Relaxed structures from a DFT study of the reaction SiMe3(NMe2) → SiMe3* + NMe2* (dissociative adsorption) on bare monoclinic ZrO2(-111)

They can include metastable forms and reference structures, such as a clean host or a free molecule. Learned potentials proposed many of the starting structures, and made any amorphous part.

A slab (C5H15NO72SiZr36), relaxed in r2SCAN+rVV10 with the first 36 atoms held:
130
Lattice="11.9703 0 0 -4.9808 11.1149 0 0 0 27.5" pbc="T T F"
O 8.003 3.232 6
O 2.352 6.937 6
O -3.298 10.642 6
O 10.682 0.442 6.446
O 5.031 4.147 6.446
O -0.619 7.852 6.446
O 4.436 0.532 6.537
O -1.214 4.237 6.537
O 5.106 7.942 6.537
O 8.232 0.659 6.926
Zr 9.528 2.347 6.899
O 2.582 4.364 6.926
Zr 3.877 6.052 6.899
O -3.069 8.069 6.926
Zr -1.773 9.757 6.899
O 1.8 2.027 7.142
O 8.12 5.732 7.142
O 2.47 9.437 7.142
Zr 3.832 2.599 7.155
Zr -1.819 6.304 7.155
Zr 4.501 10.009 7.155
Zr 6.307 0.128 7.431
Zr 0.589 0.353 7.428
Zr 0.657 3.833 7.431
Zr 6.909 4.058 7.428
Zr 6.976 7.538 7.431
Zr 1.258 7.763 7.428
O 5.876 2.143 7.948
O 0.226 5.848 7.948
O 6.546 9.553 7.948
O -0.562 2.257 8.149
O 5.758 5.962 8.149
O 0.108 9.667 8.149
O 8.593 3.098 8.498
O 2.943 6.803 8.498
O -2.708 10.508 8.498
O 3.776 2.961 9.137
O -1.879 6.669 9.147
O 4.449 10.363 9.137
O 6.694 0.215 9.506
O 1.039 3.919 9.513
O 7.371 7.624 9.516
O 0.242 0.299 9.739
O 6.563 4.01 9.738
O 0.911 7.714 9.739
Zr 5.539 2.067 10.048
Zr 6.221 9.471 10.05
Zr -0.129 5.786 10.074
O 4.245 0.476 10.187
O -1.404 4.173 10.2
O 4.92 7.884 10.2
Zr -0.275 2.292 10.282
Zr 6.046 6 10.283
Zr 0.39 9.701 10.283
Zr 8.617 3.605 10.514
Zr 2.968 7.308 10.51
Zr -2.683 11.018 10.516
O 9.739 1.722 10.597
O 4.089 5.425 10.6
O -1.556 9.138 10.615
Zr 8.454 0.13 10.745
Zr 2.794 3.832 10.752
Zr -2.824 7.526 10.797
O 1.775 1.893 11.067
O 8.099 5.598 11.085
O 2.453 9.301 11.063
O 7.291 1.973 11.293
O 1.647 5.682 11.295
O -3.997 9.384 11.312
O 4.558 2.935 11.672
O -1.095 6.632 11.702
O 5.241 10.359 11.663
O -0.254 2.8 12.309
O 6.06 6.503 12.3
O 0.432 10.259 12.288
O 8.894 3.625 12.643
O 3.259 7.349 12.652
O -2.407 11.07 12.658
O 8.125 0.054 12.849
O 2.453 3.758 12.856
O -3.178 7.469 12.918
Zr 2.117 9.248 13.33
Zr 1.43 1.847 13.379
Zr 7.681 2.061 13.372
Zr 7.75 5.531 13.352
Zr 2.015 5.775 13.367
Zr -3.616 9.489 13.386
Zr 4.502 3.311 13.65
O 6.533 3.873 13.644
O 0.881 7.591 13.591
Zr 5.177 10.703 13.644
O 0.222 0.164 13.702
Zr -1.149 7.024 13.793
O 6.411 8.939 13.842
O 5.762 1.552 13.92
Zr -1.197 3.549 13.898
O 0.113 5.249 13.948
Zr 5.128 7.256 13.893
Zr -0.508 10.978 13.891
O 9.547 1.67 14.279
O -2.374 5.408 14.339
O 3.884 5.369 14.276
O -1.714 9.128 14.256
O 3.306 1.761 14.362
O 3.972 9.163 14.362
O 0.33 2.666 14.81
O 6.643 6.353 14.798
O 1.041 10.078 14.773
H 8.121 7.663 15.789
H 0.929 8.306 16.148
H -3.857 9.417 16.135
H 1.174 6.544 16.248
N -0.844 7.151 16.347
H -0.618 5.053 16.398
C -3.61 8.426 16.536
C 0.593 7.391 16.629
H -1.743 10.82 16.551
H -0.1 10.15 16.653
H -2.244 5.624 16.826
C -1.179 5.827 16.928
C -1.092 10.134 17.105
Si -1.854 8.424 17.175
H 7.65 8.256 17.35
H 0.783 7.446 17.71
H -0.894 5.778 17.983
H -1.002 10.542 18.114
C -1.929 7.966 18.995
H -2.49 7.051 19.186
H -0.943 7.864 19.455
H -2.444 8.778 19.518

A slab (C5H15NO72SiZr36), relaxed in r2SCAN+rVV10 with the first 36 atoms held:
130
Lattice="11.9703 0 0 -4.9808 11.1149 0 0 0 27.5" pbc="T T F"
O 8.003 3.232 6
O 2.352 6.937 6
O -3.298 10.642 6
O 10.682 0.442 6.446
O 5.031 4.147 6.446
O -0.619 7.852 6.446
O 4.436 0.532 6.537
O -1.214 4.237 6.537
O 5.106 7.942 6.537
O 8.232 0.659 6.926
Zr 9.528 2.347 6.899
O 2.582 4.364 6.926
Zr 3.877 6.052 6.899
O -3.069 8.069 6.926
Zr -1.773 9.757 6.899
O 1.8 2.027 7.142
O 8.12 5.732 7.142
O 2.47 9.437 7.142
Zr 3.832 2.599 7.155
Zr -1.819 6.304 7.155
Zr 4.501 10.009 7.155
Zr 6.307 0.128 7.431
Zr 0.589 0.353 7.428
Zr 0.657 3.833 7.431
Zr 6.909 4.058 7.428
Zr 6.976 7.538 7.431
Zr 1.258 7.763 7.428
O 5.876 2.143 7.948
O 0.226 5.848 7.948
O 6.546 9.553 7.948
O -0.562 2.257 8.149
O 5.758 5.962 8.149
O 0.108 9.667 8.149
O 8.593 3.098 8.498
O 2.943 6.803 8.498
O -2.708 10.508 8.498
O 3.77 2.942 9.139
O -1.875 6.654 9.138
O 4.44 10.348 9.137
O 6.691 0.212 9.509
O 1.041 3.916 9.512
O 7.359 7.626 9.516
O 0.241 0.301 9.731
O 6.56 4.01 9.742
O 0.913 7.709 9.738
Zr 5.543 2.069 10.046
Zr -0.109 5.771 10.048
Zr 6.215 9.477 10.046
O 4.255 0.469 10.219
O -1.395 4.176 10.217
O 4.928 7.879 10.245
Zr -0.279 2.285 10.288
Zr 6.038 5.999 10.329
Zr 0.391 9.694 10.286
Zr 8.614 3.61 10.513
Zr 2.972 7.302 10.523
Zr -2.682 11.014 10.518
O 9.732 1.725 10.583
O 4.074 5.421 10.585
O -1.561 9.128 10.595
Zr 8.448 0.133 10.747
Zr 2.796 3.823 10.756
Zr -2.851 7.535 10.754
O 1.775 1.881 11.073
O 8.102 5.601 11.069
O 2.45 9.294 11.073
O 7.295 1.983 11.292
O 1.647 5.682 11.3
O -4 9.391 11.296
O 5.248 10.391 11.646
O 4.572 2.954 11.662
O -1.081 6.649 11.665
O -0.27 2.753 12.321
O 0.403 10.172 12.315
O 6.014 6.392 12.365
O 8.892 3.634 12.653
O 3.252 7.342 12.691
O -2.406 11.038 12.667
O 8.11 0.053 12.839
O 2.449 3.733 12.849
O -3.186 7.454 12.851
Zr 1.429 1.826 13.391
Zr 7.683 2.061 13.377
Zr 7.738 5.532 13.367
Zr 2.038 5.754 13.373
Zr 2.102 9.233 13.351
Zr -3.619 9.461 13.381
Zr 4.509 3.279 13.643
Zr -1.142 6.99 13.648
Zr 5.179 10.711 13.621
O 0.229 0.143 13.728
O 0.889 7.562 13.677
O 5.751 1.504 13.847
O 6.552 3.845 13.752
O 6.396 8.918 13.796
Zr -1.192 3.543 13.908
O 0.113 5.222 13.872
Zr -0.514 10.94 13.913
Zr 5.118 7.26 14.042
O 9.545 1.657 14.28
O 3.906 5.303 14.26
O -1.753 9.054 14.287
O 3.972 9.2 14.337
O 3.308 1.74 14.372
O -2.33 5.442 14.359
O 0.336 2.664 14.817
O 6.75 6.411 14.822
O 1.021 10.062 14.811
H 2.634 6.373 16.189
H 2.587 8.163 16.207
H 6.977 9.87 16.213
H 7.386 8.157 16.43
H 3.684 10.35 16.385
H 4.687 5.193 16.473
N 4.5 7.29 16.539
C 3.027 7.278 16.666
C 6.941 9.032 16.913
C 5.018 6.018 17.104
H 6.106 6.026 17.102
C 4.083 10.167 17.382
Si 5.196 8.674 17.484
H 2.708 7.237 17.717
H 4.644 11.052 17.699
H 7.551 9.304 17.778
H 4.644 5.859 18.121
H 3.23 10.062 18.056
C 5.271 8.176 19.289
H 6.023 7.413 19.492
H 4.311 7.816 19.665
H 5.533 9.062 19.874

A slab (C5H15NO72SiZr36), relaxed in r2SCAN+rVV10 with the first 36 atoms held:
130
Lattice="11.9703 0 0 -4.9808 11.1149 0 0 0 27.5" pbc="T T F"
O 8.003 3.232 6
O 2.352 6.937 6
O -3.298 10.642 6
O 10.682 0.442 6.446
O 5.031 4.147 6.446
O -0.619 7.852 6.446
O 4.436 0.532 6.537
O -1.214 4.237 6.537
O 5.106 7.942 6.537
O 8.232 0.659 6.926
Zr 9.528 2.347 6.899
O 2.582 4.364 6.926
Zr 3.877 6.052 6.899
O -3.069 8.069 6.926
Zr -1.773 9.757 6.899
O 1.8 2.027 7.142
O 8.12 5.732 7.142
O 2.47 9.437 7.142
Zr 3.832 2.599 7.155
Zr -1.819 6.304 7.155
Zr 4.501 10.009 7.155
Zr 6.307 0.128 7.431
Zr 0.589 0.353 7.428
Zr 0.657 3.833 7.431
Zr 6.909 4.058 7.428
Zr 6.976 7.538 7.431
Zr 1.258 7.763 7.428
O 5.876 2.143 7.948
O 0.226 5.848 7.948
O 6.546 9.553 7.948
O -0.562 2.257 8.149
O 5.758 5.962 8.149
O 0.108 9.667 8.149
O 8.593 3.098 8.498
O 2.943 6.803 8.498
O -2.708 10.508 8.498
O 3.774 2.955 9.139
O -1.871 6.666 9.132
O 4.445 10.361 9.138
O 6.696 0.215 9.509
O 1.046 3.918 9.511
O 7.358 7.629 9.514
O 0.243 0.305 9.734
O 6.559 4.01 9.744
O 0.912 7.71 9.742
Zr 5.544 2.071 10.047
Zr -0.105 5.771 10.048
Zr 6.213 9.479 10.047
O 4.249 0.474 10.189
O -1.399 4.174 10.19
O 4.922 7.881 10.224
Zr -0.277 2.292 10.287
Zr 6.037 6.005 10.326
Zr 0.393 9.7 10.283
Zr 8.617 3.61 10.509
Zr 2.971 7.303 10.527
Zr -2.68 11.022 10.517
O 9.741 1.723 10.599
O 4.08 5.424 10.597
O -1.554 9.133 10.614
Zr 8.452 0.133 10.75
Zr -2.851 7.541 10.742
Zr 2.799 3.83 10.758
O 1.779 1.889 11.076
O 8.101 5.603 11.059
O 2.456 9.297 11.067
O 7.298 1.981 11.295
O 1.65 5.682 11.302
O -4.003 9.396 11.294
O 4.569 2.942 11.67
O -1.11 6.619 11.651
O 5.241 10.363 11.661
O -0.249 2.811 12.31
O 0.434 10.257 12.29
O 6.028 6.448 12.355
O 8.906 3.638 12.645
O 3.27 7.348 12.699
O -2.391 11.049 12.663
O 8.121 0.057 12.847
O -3.183 7.468 12.838
O 2.462 3.758 12.858
Zr 7.76 5.538 13.335
Zr 2.117 9.25 13.329
Zr 1.439 1.844 13.38
Zr 7.691 2.068 13.377
Zr 2.041 5.769 13.384
Zr -3.618 9.471 13.373
O 0.859 7.598 13.5
Zr 4.52 3.296 13.649
Zr -1.146 7.01 13.624
Zr 5.186 10.715 13.639
O 0.227 0.171 13.663
O 6.557 3.861 13.708
O 5.771 1.523 13.902
Zr -1.18 3.564 13.905
O 0.124 5.261 13.91
O 6.426 8.95 13.908
Zr -0.506 10.958 13.898
Zr 5.128 7.25 14.057
O 9.557 1.667 14.277
O 3.928 5.321 14.274
O -2.325 5.448 14.341
O -1.753 9.064 14.277
O 3.315 1.753 14.366
O 3.972 9.193 14.36
O 0.344 2.674 14.81
O 6.78 6.402 14.792
O 1.005 10.028 14.791
H 1.57 7.347 15.638
H 2.131 5.774 16.313
H 3.003 9.977 16.449
C 1.86 6.809 16.544
H 6.012 5.519 16.56
N 4.789 7.233 16.652
H 6.819 7.788 16.671
H 5.682 9.152 16.718
H 4.305 5.183 16.898
C 5.134 5.86 17.106
C 5.875 8.144 17.085
H 0.962 6.769 17.167
Si 3.235 7.702 17.436
C 2.998 9.544 17.448
H 2.021 9.76 17.887
H 3.752 10.038 18.065
H 5.346 5.845 18.181
H 5.961 8.179 18.18
C 3.244 7.125 19.219
H 3.192 6.04 19.316
H 2.367 7.543 19.72
H 4.123 7.471 19.768

A slab (C5H15NO72SiZr36), relaxed in r2SCAN+rVV10 with the first 36 atoms held:
130
Lattice="11.9703 0 0 -4.9808 11.1149 0 0 0 27.5" pbc="T T F"
O 8.003 3.232 6
O 2.352 6.937 6
O -3.298 10.642 6
O 10.682 0.442 6.446
O 5.032 4.147 6.446
O -0.619 7.852 6.446
O 4.436 0.532 6.537
O -1.214 4.237 6.537
O 5.106 7.942 6.537
O 8.232 0.659 6.926
Zr 9.528 2.347 6.899
O 2.582 4.364 6.926
Zr 3.877 6.052 6.899
O -3.069 8.069 6.926
Zr -1.773 9.757 6.899
O 1.8 2.027 7.142
O 8.12 5.732 7.142
O 2.47 9.437 7.142
Zr 3.832 2.599 7.155
Zr -1.819 6.304 7.155
Zr 4.501 10.009 7.155
Zr 6.307 0.128 7.431
Zr 0.589 0.353 7.428
Zr 0.657 3.833 7.431
Zr 6.909 4.058 7.428
Zr 6.976 7.538 7.431
Zr 1.258 7.762 7.428
O 5.876 2.143 7.948
O 0.226 5.848 7.948
O 6.546 9.553 7.948
O -0.562 2.257 8.149
O 5.758 5.962 8.149
O 0.108 9.667 8.149
O 8.593 3.098 8.498
O 2.943 6.803 8.498
O -2.708 10.508 8.498
O 3.777 2.954 9.137
O -1.878 6.651 9.139
O 4.443 10.359 9.137
O 6.693 0.212 9.51
O 1.04 3.923 9.515
O 7.363 7.622 9.51
O 0.239 0.306 9.742
O 6.563 4.006 9.739
O 0.911 7.712 9.734
Zr 5.542 2.067 10.048
Zr 6.214 9.479 10.046
Zr -0.109 5.774 10.051
O 4.253 0.472 10.204
O -1.397 4.175 10.226
O 4.922 7.882 10.207
Zr -0.281 2.298 10.322
Zr 6.042 5.993 10.284
Zr 0.392 9.698 10.287
Zr 8.622 3.599 10.524
Zr 2.969 7.313 10.518
Zr -2.685 11.021 10.511
O 9.73 1.716 10.592
O 4.09 5.426 10.599
O -1.563 9.134 10.595
Zr 8.448 0.121 10.753
Zr 2.8 3.833 10.751
Zr -2.847 7.54 10.755
O 1.783 1.897 11.062
O 8.1 5.592 11.073
O 2.446 9.295 11.072
O 7.296 1.974 11.297
O 1.647 5.685 11.298
O -4.004 9.393 11.29
O 4.567 2.94 11.666
O -1.075 6.665 11.665
O 5.238 10.356 11.664
O 6.054 6.486 12.309
O 0.411 10.197 12.312
O -0.287 2.739 12.353
O -2.403 11.052 12.649
O 8.902 3.63 12.679
O 3.254 7.341 12.662
O -3.191 7.47 12.846
O 8.109 0.038 12.851
O 2.468 3.755 12.85
Zr 7.75 5.531 13.344
Zr 1.429 1.831 13.352
Zr 7.69 2.054 13.372
Zr 2.034 5.761 13.376
Zr 2.103 9.244 13.381
Zr -3.62 9.477 13.37
Zr 4.51 3.29 13.648
Zr 5.179 10.698 13.645
O 0.225 0.151 13.709
O 6.538 3.863 13.669
Zr -1.145 7.016 13.651
O 0.896 7.568 13.669
O 5.766 1.527 13.889
O 0.109 5.231 13.915
Zr 5.137 7.245 13.911
O 6.423 8.929 13.871
Zr -0.519 10.96 13.904
Zr -1.194 3.556 14.036
O 9.551 1.62 14.281
O 3.895 5.361 14.288
O -2.354 5.479 14.299
O -1.757 9.081 14.275
O 3.321 1.743 14.357
O 3.977 9.156 14.372
O 0.422 2.669 14.81
O 6.669 6.359 14.806
O 1.002 10.068 14.812
H -0.178 6.888 15.971
H 8.263 3.226 16.126
H 1.361 4.125 16.374
H 8.557 4.948 16.415
H -1.941 6.873 16.368
N 10.281 3.702 16.545
H 9.966 1.623 16.625
C 8.834 3.943 16.728
C -0.933 6.675 16.737
H -0.337 2.119 16.918
C 10.594 2.366 17.117
C 1.081 4.465 17.373
Si -0.714 4.946 17.427
H -0.737 7.401 17.532
H 1.697 5.325 17.65
H 8.531 3.789 17.77
H 1.312 3.656 18.069
H 10.39 2.336 18.194
C -1.318 5.017 19.199
H -2.322 5.439 19.276
H -1.318 4.047 19.698
H -0.648 5.671 19.765

A slab (C5H15NO72SiZr36), relaxed in r2SCAN+rVV10 with the first 36 atoms held:
130
Lattice="11.9703 0 0 -4.9808 11.1149 0 0 0 27.5" pbc="T T F"
O 8.003 3.232 6
O 2.352 6.937 6
O -3.298 10.642 6
O 10.682 0.442 6.446
O 5.031 4.147 6.446
O -0.619 7.852 6.446
O 4.436 0.532 6.537
O -1.214 4.237 6.537
O 5.106 7.942 6.537
O 8.232 0.659 6.926
Zr 9.528 2.347 6.899
O 2.582 4.364 6.926
Zr 3.877 6.052 6.899
O -3.069 8.069 6.926
Zr -1.773 9.757 6.899
O 1.8 2.027 7.142
O 8.12 5.732 7.142
O 2.47 9.437 7.142
Zr 3.832 2.599 7.155
Zr -1.819 6.304 7.155
Zr 4.501 10.009 7.155
Zr 6.307 0.128 7.431
Zr 0.589 0.353 7.428
Zr 0.657 3.833 7.431
Zr 6.909 4.058 7.428
Zr 6.976 7.538 7.431
Zr 1.258 7.763 7.428
O 5.876 2.143 7.948
O 0.226 5.848 7.948
O 6.546 9.553 7.948
O -0.562 2.257 8.149
O 5.758 5.962 8.149
O 0.108 9.667 8.149
O 8.593 3.098 8.498
O 2.943 6.803 8.498
O -2.708 10.508 8.498
O 3.778 2.937 9.141
O -1.87 6.675 9.136
O 4.427 10.37 9.144
O 6.699 0.207 9.523
O 1.045 3.919 9.507
O 7.359 7.623 9.517
O 0.242 0.309 9.732
O 6.562 3.998 9.747
O 0.92 7.725 9.736
Zr -0.112 5.775 10.045
Zr 5.563 2.054 10.052
Zr 6.171 9.501 10.093
O 4.253 0.472 10.223
O -1.403 4.189 10.192
O 4.914 7.864 10.2
Zr -0.277 2.293 10.284
Zr 6.05 5.996 10.281
Zr 0.392 9.715 10.291
Zr 8.616 3.608 10.515
Zr 2.972 7.29 10.493
Zr -2.693 11.017 10.501
O 9.743 1.741 10.606
O 4.083 5.415 10.586
O -1.557 9.14 10.599
Zr 2.801 3.822 10.749
Zr -2.859 7.545 10.748
Zr 8.518 0.115 10.83
O 1.77 1.889 11.074
O 8.108 5.607 11.054
O 2.441 9.293 11.111
O 7.306 1.961 11.326
O 1.639 5.678 11.291
O -3.996 9.401 11.296
O 4.57 2.933 11.675
O -1.077 6.663 11.666
O 5.207 10.33 11.676
O -0.266 2.831 12.297
O 6.06 6.457 12.307
O 0.413 10.203 12.355
O 8.874 3.675 12.645
O 3.24 7.326 12.623
O -2.378 11.055 12.647
O 2.463 3.764 12.848
O -3.185 7.467 12.857
O 8.11 0.041 12.974
Zr 2.198 9.18 13.27
Zr 1.391 1.86 13.363
Zr 7.673 2.07 13.4
Zr 7.755 5.54 13.363
Zr 2.024 5.763 13.37
Zr -3.657 9.479 13.37
Zr 4.504 3.303 13.648
Zr -1.137 7.025 13.638
O 0.238 0.172 13.661
O 6.528 3.858 13.686
O 0.906 7.615 13.686
O 6.43 8.9 13.849
Zr -0.619 10.997 13.847
O 5.73 1.506 13.931
Zr -1.224 3.583 13.89
O 0.107 5.282 13.887
Zr 5.145 7.232 13.908
Zr 5.186 10.721 14.018
O 3.282 1.75 14.335
O 9.535 1.804 14.303
O 3.892 5.36 14.273
O -1.739 9.106 14.274
O -2.336 5.477 14.353
O 3.923 9.027 14.351
O 0.338 2.727 14.784
O 6.666 6.348 14.807
O 1.042 10.069 14.897
N 5.443 10.605 16.075
H 11.213 1.442 16.196
H 4.764 8.65 16.447
H 4.011 0.551 16.563
Si 1.064 10.167 16.552
H 8.271 0.132 16.667
C 11.102 0.547 16.801
H 6.96 1.325 16.796
H -1.42 9.964 16.811
H 0.695 7.746 16.894
H 2.42 8.144 16.922
C 5.385 9.424 16.903
C -0.665 10.721 17.036
H 0.145 0.236 17.11
C 7.282 0.324 17.099
H 6.385 8.998 17.086
C 1.43 8.478 17.243
H 10.553 0.807 17.72
H 4.948 9.651 17.889
H -0.707 10.92 18.11
H 7.386 0.333 18.187
H 1.418 8.471 18.336

A slab (C5H15NO72SiZr36), relaxed in r2SCAN+rVV10 with the first 36 atoms held:
130
Lattice="11.9703 0 0 -4.9808 11.1149 0 0 0 27.5" pbc="T T F"
O 8.003 3.232 6
O 2.352 6.937 6
O -3.298 10.642 6
O 10.682 0.442 6.446
O 5.031 4.147 6.446
O -0.619 7.852 6.446
O 4.436 0.532 6.537
O -1.214 4.237 6.537
O 5.106 7.942 6.537
O 8.232 0.659 6.926
Zr 9.528 2.347 6.899
O 2.582 4.364 6.926
Zr 3.877 6.052 6.899
O -3.069 8.069 6.926
Zr -1.773 9.757 6.899
O 1.8 2.027 7.142
O 8.12 5.732 7.142
O 2.47 9.437 7.142
Zr 3.832 2.599 7.155
Zr -1.819 6.304 7.155
Zr 4.501 10.009 7.155
Zr 6.307 0.128 7.431
Zr 0.589 0.353 7.428
Zr 0.657 3.833 7.431
Zr 6.909 4.058 7.428
Zr 6.976 7.538 7.431
Zr 1.258 7.763 7.428
O 5.876 2.143 7.948
O 0.226 5.848 7.948
O 6.546 9.553 7.948
O -0.562 2.257 8.149
O 5.758 5.962 8.149
O 0.108 9.667 8.149
O 8.593 3.098 8.498
O 2.943 6.803 8.498
O -2.708 10.508 8.498
O 3.778 2.937 9.142
O -1.87 6.675 9.136
O 4.427 10.37 9.144
O 6.699 0.207 9.523
O 1.045 3.919 9.507
O 7.359 7.624 9.517
O 0.242 0.309 9.733
O 6.562 3.998 9.747
O 0.92 7.725 9.736
Zr -0.112 5.775 10.045
Zr 5.563 2.054 10.052
Zr 6.172 9.501 10.093
O 4.253 0.472 10.222
O -1.403 4.189 10.191
O 4.914 7.863 10.2
Zr -0.277 2.294 10.284
Zr 6.05 5.996 10.281
Zr 0.392 9.715 10.291
Zr 8.616 3.608 10.516
Zr 2.972 7.29 10.493
Zr -2.693 11.017 10.501
O 9.743 1.741 10.607
O 4.083 5.415 10.586
O -1.557 9.14 10.6
Zr 2.801 3.822 10.75
Zr -2.859 7.545 10.748
Zr 8.518 0.115 10.83
O 1.77 1.89 11.074
O 8.107 5.607 11.054
O 2.441 9.293 11.11
O 7.305 1.961 11.326
O 1.639 5.678 11.291
O -3.996 9.402 11.295
O 4.57 2.932 11.676
O -1.078 6.662 11.666
O 5.208 10.331 11.676
O -0.266 2.832 12.297
O 6.059 6.459 12.306
O 0.413 10.204 12.354
O 8.873 3.675 12.644
O 3.24 7.326 12.623
O -2.377 11.056 12.646
O 2.464 3.765 12.849
O -3.185 7.467 12.857
O 8.11 0.041 12.974
Zr 2.198 9.181 13.268
Zr 1.392 1.86 13.364
Zr 7.673 2.07 13.4
Zr 7.755 5.541 13.362
Zr 2.024 5.764 13.371
Zr -3.657 9.479 13.369
Zr 4.504 3.303 13.649
Zr -1.137 7.025 13.638
O 0.238 0.173 13.657
O 6.527 3.859 13.686
O 0.905 7.616 13.683
Zr -0.618 10.997 13.846
O 5.731 1.507 13.933
Zr -1.224 3.584 13.89
O 0.107 5.283 13.889
Zr 5.145 7.233 13.908
O 6.431 8.901 13.851
Zr 5.187 10.722 14.015
O 3.282 1.749 14.336
O 9.536 1.805 14.302
O 3.891 5.362 14.275
O -1.739 9.107 14.273
O -2.337 5.476 14.352
O 3.924 9.028 14.35
O 0.336 2.726 14.784
O 6.667 6.349 14.806
O 1.043 10.068 14.896
N 5.445 10.61 16.074
H 11.195 1.454 16.205
H 4.782 8.649 16.44
Si 1.076 10.173 16.55
H 4.009 0.534 16.576
H 8.274 0.161 16.661
H 6.949 1.344 16.75
C 11.097 0.554 16.804
H -1.404 9.941 16.819
H 0.733 7.753 16.935
H 2.454 8.159 16.881
C 5.389 9.428 16.902
C -0.656 10.705 17.044
H 0.144 0.252 17.104
C 7.278 0.353 17.079
H 6.391 9.013 17.097
C 1.478 8.492 17.243
H 10.55 0.8 17.728
H 4.938 9.651 17.882
H -0.696 10.899 18.12
H 7.372 0.389 18.168
H 1.515 8.495 18.334

A slab (C5H15NO72SiZr36), relaxed in r2SCAN+rVV10 with the first 36 atoms held:
130
Lattice="11.9703 0 0 -4.9808 11.1149 0 0 0 27.5" pbc="T T F"
O 8.003 3.232 6
O 2.352 6.937 6
O -3.298 10.642 6
O 10.682 0.442 6.446
O 5.031 4.147 6.446
O -0.619 7.852 6.446
O 4.436 0.532 6.537
O -1.214 4.237 6.537
O 5.106 7.942 6.537
O 8.232 0.659 6.926
Zr 9.528 2.347 6.899
O 2.582 4.364 6.926
Zr 3.877 6.052 6.899
O -3.069 8.069 6.926
Zr -1.773 9.757 6.899
O 1.8 2.027 7.142
O 8.12 5.732 7.142
O 2.47 9.437 7.142
Zr 3.832 2.599 7.155
Zr -1.819 6.304 7.155
Zr 4.501 10.009 7.155
Zr 6.307 0.128 7.431
Zr 0.589 0.353 7.428
Zr 0.657 3.833 7.431
Zr 6.909 4.058 7.428
Zr 6.976 7.538 7.431
Zr 1.258 7.763 7.428
O 5.876 2.143 7.948
O 0.226 5.848 7.948
O 6.546 9.553 7.948
O -0.562 2.257 8.149
O 5.758 5.962 8.149
O 0.108 9.667 8.149
O 8.593 3.098 8.498
O 2.943 6.803 8.498
O -2.708 10.508 8.498
O 3.779 2.961 9.136
O -1.888 6.675 9.142
O 4.445 10.355 9.14
O 6.693 0.207 9.511
O 1.04 3.921 9.513
O 7.373 7.623 9.521
O 0.236 0.292 9.742
O 6.569 4.018 9.743
O 0.921 7.728 9.732
Zr 5.542 2.072 10.046
Zr -0.146 5.797 10.088
Zr 6.23 9.462 10.051
O 4.254 0.478 10.217
O -1.412 4.166 10.182
O 4.919 7.884 10.193
Zr -0.274 2.299 10.277
Zr 6.058 6.012 10.292
Zr 0.38 9.702 10.294
Zr 8.617 3.609 10.517
Zr 2.973 7.298 10.49
Zr -2.694 11.017 10.502
O 9.737 1.714 10.597
O 4.098 5.432 10.603
O -1.559 9.154 10.61
Zr 8.461 0.135 10.742
Zr 2.79 3.839 10.745
Zr -2.786 7.507 10.841
O 1.775 1.9 11.047
O 8.098 5.602 11.115
O 2.441 9.295 11.087
O 7.284 1.965 11.294
O 1.659 5.698 11.29
O -3.994 9.377 11.327
O 4.561 2.945 11.668
O -1.095 6.629 11.67
O 5.225 10.331 11.673
O -0.257 2.822 12.289
O 6.073 6.548 12.313
O 0.411 10.187 12.358
O 8.883 3.594 12.629
O 3.26 7.375 12.645
O -2.393 11.097 12.629
O 2.455 3.769 12.846
O 8.102 0.041 12.851
O -3.135 7.484 12.995
Zr 2.174 9.184 13.264
Zr 1.402 1.881 13.358
Zr 7.667 2.05 13.372
Zr 7.77 5.533 13.382
Zr 2.006 5.785 13.362
Zr -3.633 9.502 13.395
O 0.206 0.19 13.61
Zr 4.504 3.322 13.638
Zr 5.176 10.724 13.644
O 6.532 3.866 13.656
O 0.927 7.61 13.686
Zr -0.636 11.016 13.843
O 5.735 1.527 13.902
Zr -1.215 3.567 13.89
O 0.105 5.242 13.862
Zr 5.151 7.252 13.923
Zr -1.129 7.03 14.004
O 6.424 8.973 13.96
O 9.554 1.644 14.255
O 3.291 1.768 14.341
O 9.575 5.317 14.347
O 3.894 5.38 14.254
O -1.782 9.291 14.347
O 3.949 9.17 14.369
O 0.323 2.672 14.795
O 6.649 6.355 14.818
O 1.083 10.12 14.882
N -0.929 6.964 16.068
H -2.797 7.932 16.229
H 8.314 0.659 16.344
H 0.835 5.847 16.336
H 6.858 1.667 16.439
Si 1.265 10.373 16.511
H 4.069 0.5 16.664
C 7.33 0.752 16.812
H -0.641 4.993 16.799
C -0.152 5.986 16.786
C -2.172 7.217 16.772
H -2.766 6.298 16.901
H 3.024 8.709 16.94
H 1.402 7.994 17.046
H -1.114 9.874 16.966
C -0.46 10.732 17.139
C 2.004 8.867 17.301
H -0.004 6.279 17.836
H -1.985 7.641 17.77
H 7.499 0.894 17.883
H -0.456 10.947 18.21
H 2.04 8.953 18.389
